Relaxed crystal structures

AgTcO4 (I41/a), relaxed in PBE:
{"group": "I4_1/a", "origin": 2, "cell": {"a": 5.503, "c": 11.598}, "sites": [["Ag", "4a", 0, 0.25, 0.125], ["Tc", "4b", 0, 0.25, 0.625], ["O", "16f", 0.1213, 0.0204, 0.7099]]}

RbTcO4 (I41/a), relaxed in PBE:
{"group": "I4_1/a", "origin": 2, "cell": {"a": 5.957, "c": 13.667}, "sites": [["Rb", "4a", 0, 0.25, 0.125], ["Tc", "4b", 0, 0.25, 0.625], ["O", "16f", 0.1011, 0.0345, 0.6972]]}
